Relaxed structures from a DFT study of Al on Mo's site in free-standing monolayer 2H-MoSe2

They can include metastable forms and reference structures, such as a clean host or a free molecule. Learned potentials proposed many of the starting structures, and made any amorphous part.

A slab (AlMo35Se72, charge -1, net moment 2 μB), relaxed in rev-vdW-DF2:
108
Lattice="19.8217 0 0 -9.9108 17.1661 0 0 0 19" pbc="T T F"
Se 6.603 1.904 7.827
Se 9.911 1.904 7.826
Se 13.219 1.903 7.829
Se -1.657 4.827 7.804
Se 1.658 4.829 7.801
Se 4.95 4.768 7.827
Se 8.257 4.764 7.829
Se 11.565 4.764 7.83
Se 14.871 4.767 7.829
Se -3.306 7.645 7.824
Se 3.305 7.645 7.824
Se 6.604 7.625 7.826
Se 9.911 7.623 7.827
Se 13.217 7.625 7.826
Se 0 7.654 7.827
Se -4.948 10.486 7.821
Se -1.649 10.497 7.823
Se 1.65 10.498 7.823
Se 4.948 10.486 7.822
Se 8.252 10.479 7.831
Se 11.569 10.479 7.831
Se -6.597 13.329 7.82
Se -3.299 13.345 7.829
Se 3.299 13.345 7.83
Se 6.596 13.328 7.822
Se 9.91 13.32 7.82
Se 0 13.351 7.823
Se -4.922 16.192 7.805
Se -1.646 16.208 7.827
Se 1.647 16.208 7.828
Se 4.923 16.193 7.809
Se 3.28 1.895 7.85
Se 16.539 1.895 7.851
Se 0.001 1.979 7.87
Se -8.233 16.188 7.856
Se 8.233 16.188 7.856
Mo 9.911 -0.001 9.499
Mo 4.955 2.862 9.499
Mo 8.259 2.854 9.499
Mo 11.562 2.854 9.5
Mo 14.866 2.862 9.502
Mo -1.675 2.983 9.503
Mo 1.674 2.987 9.501
Mo -3.302 5.746 9.5
Mo 3.302 5.746 9.499
Mo 6.602 5.72 9.498
Mo 9.911 5.717 9.499
Mo 13.22 5.72 9.499
Mo 0.001 5.752 9.5
Mo -4.954 8.586 9.499
Mo -1.654 8.598 9.499
Mo 1.653 8.598 9.499
Mo 4.954 8.587 9.499
Mo 8.255 8.571 9.499
Mo 11.566 8.571 9.499
Mo -6.586 11.43 9.5
Mo -3.299 11.438 9.499
Mo 0 11.448 9.499
Mo 3.299 11.438 9.5
Mo 6.586 11.429 9.501
Mo 9.91 11.423 9.501
Mo 8.253 14.216 9.503
Mo 11.569 14.214 9.501
Mo -4.947 14.3 9.5
Mo -1.646 14.3 9.499
Mo 1.646 14.3 9.5
Mo 4.947 14.299 9.502
Mo -6.521 17.122 9.501
Mo 6.523 17.124 9.504
Al 9.911 17.132 9.501
Mo -3.297 17.156 9.499
Mo 3.297 17.156 9.502
Se 0.002 1.981 11.135
Se -8.233 16.189 11.146
Se 8.234 16.189 11.149
Se 3.282 1.896 11.151
Se 6.603 1.904 11.17
Se 9.91 1.904 11.173
Se 13.217 1.904 11.173
Se 16.539 1.897 11.155
Se -1.657 4.83 11.198
Se 1.659 4.831 11.199
Se 4.951 4.768 11.17
Se 8.256 4.764 11.168
Se 11.564 4.764 11.169
Se 14.871 4.769 11.172
Se -3.306 7.646 11.174
Se 3.306 7.646 11.174
Se 6.604 7.625 11.171
Se 9.911 7.623 11.17
Se 13.217 7.625 11.172
Se 0 7.655 11.171
Se -4.948 10.486 11.177
Se -1.649 10.497 11.174
Se 1.649 10.497 11.175
Se 4.947 10.485 11.178
Se 8.252 10.477 11.17
Se 11.57 10.478 11.169
Se -6.596 13.328 11.181
Se -3.298 13.344 11.169
Se 3.298 13.344 11.171
Se 6.596 13.327 11.183
Se 9.912 13.318 11.183
Se -0.001 13.35 11.175
Se -4.921 16.192 11.195
Se -1.646 16.208 11.172
Se 1.645 16.208 11.173
Se 4.921 16.192 11.196

A slab (AlMo35Se72, charge -2, net moment 1 μB), relaxed in rev-vdW-DF2:
108
Lattice="19.8217 0 0 -9.9108 17.1661 0 0 0 19" pbc="T T F"
Se 3.314 1.914 7.83
Se 6.614 1.902 7.831
Se 9.915 1.903 7.829
Se 13.224 1.899 7.831
Se -1.65 4.826 7.796
Se 1.659 4.805 7.811
Se 4.953 4.776 7.833
Se 8.26 4.767 7.831
Se 11.57 4.764 7.832
Se 14.879 4.765 7.831
Se -3.302 7.644 7.827
Se 0.003 7.648 7.83
Se 3.302 7.644 7.822
Se 6.605 7.631 7.829
Se 9.913 7.629 7.831
Se 13.221 7.628 7.829
Se -4.947 10.491 7.824
Se -1.651 10.497 7.824
Se 1.645 10.495 7.824
Se 4.942 10.485 7.823
Se 8.252 10.488 7.833
Se 11.57 10.487 7.832
Se -6.593 13.338 7.814
Se -0.005 13.348 7.824
Se 3.289 13.34 7.83
Se 6.58 13.327 7.812
Se 9.91 13.338 7.83
Se -3.302 13.35 7.831
Se -4.936 16.206 7.814
Se -1.648 16.205 7.824
Se 1.64 16.204 7.827
Se 4.906 16.182 7.796
Se 16.553 1.887 7.862
Se 0.002 1.958 7.864
Se -8.253 16.209 7.861
Se 8.216 16.186 7.865
Al 0.001 0 9.499
Mo 3.38 0.011 9.5
Mo 1.719 2.944 9.5
Mo 4.966 2.865 9.5
Mo 8.267 2.857 9.5
Mo 11.568 2.852 9.5
Mo 14.872 2.858 9.5
Mo -1.653 2.993 9.5
Mo -3.292 5.745 9.5
Mo -0.002 5.744 9.5
Mo 6.608 5.726 9.5
Mo 9.915 5.72 9.5
Mo 13.225 5.721 9.5
Mo 3.297 5.753 9.5
Mo -4.952 8.589 9.5
Mo -1.651 8.599 9.5
Mo 1.654 8.597 9.5
Mo 4.949 8.587 9.5
Mo 8.256 8.58 9.5
Mo 11.57 8.578 9.5
Mo -6.585 11.44 9.5
Mo -3.298 11.441 9.5
Mo -0.003 11.446 9.5
Mo 3.293 11.435 9.5
Mo 6.577 11.434 9.5
Mo 9.913 11.433 9.5
Mo 8.223 14.206 9.5
Mo 11.59 14.233 9.5
Mo -4.951 14.303 9.5
Mo -1.646 14.301 9.5
Mo 1.639 14.297 9.5
Mo 4.935 14.296 9.5
Mo -3.289 17.148 9.5
Mo 3.29 17.145 9.5
Mo 6.492 17.101 9.5
Mo -0.003 17.16 9.5
Se 16.553 1.887 11.138
Se 0.002 1.958 11.135
Se -8.253 16.209 11.138
Se 8.217 16.186 11.135
Se 3.314 1.914 11.169
Se 6.614 1.902 11.168
Se 9.915 1.903 11.171
Se 13.224 1.899 11.169
Se -1.65 4.826 11.204
Se 1.66 4.805 11.188
Se 4.953 4.775 11.167
Se 8.26 4.767 11.169
Se 11.57 4.764 11.167
Se 14.879 4.765 11.169
Se -3.302 7.644 11.173
Se 0.002 7.648 11.17
Se 3.302 7.644 11.177
Se 6.605 7.631 11.171
Se 9.913 7.629 11.169
Se 13.221 7.628 11.171
Se -4.947 10.491 11.176
Se -1.651 10.497 11.176
Se 1.645 10.495 11.176
Se 4.942 10.485 11.177
Se 8.252 10.488 11.167
Se 11.571 10.487 11.168
Se -6.593 13.338 11.186
Se -0.005 13.348 11.176
Se 3.289 13.34 11.17
Se 6.58 13.327 11.188
Se 9.91 13.338 11.171
Se -3.302 13.35 11.168
Se -4.936 16.206 11.186
Se -1.648 16.205 11.175
Se 1.64 16.204 11.173
Se 4.906 16.182 11.204
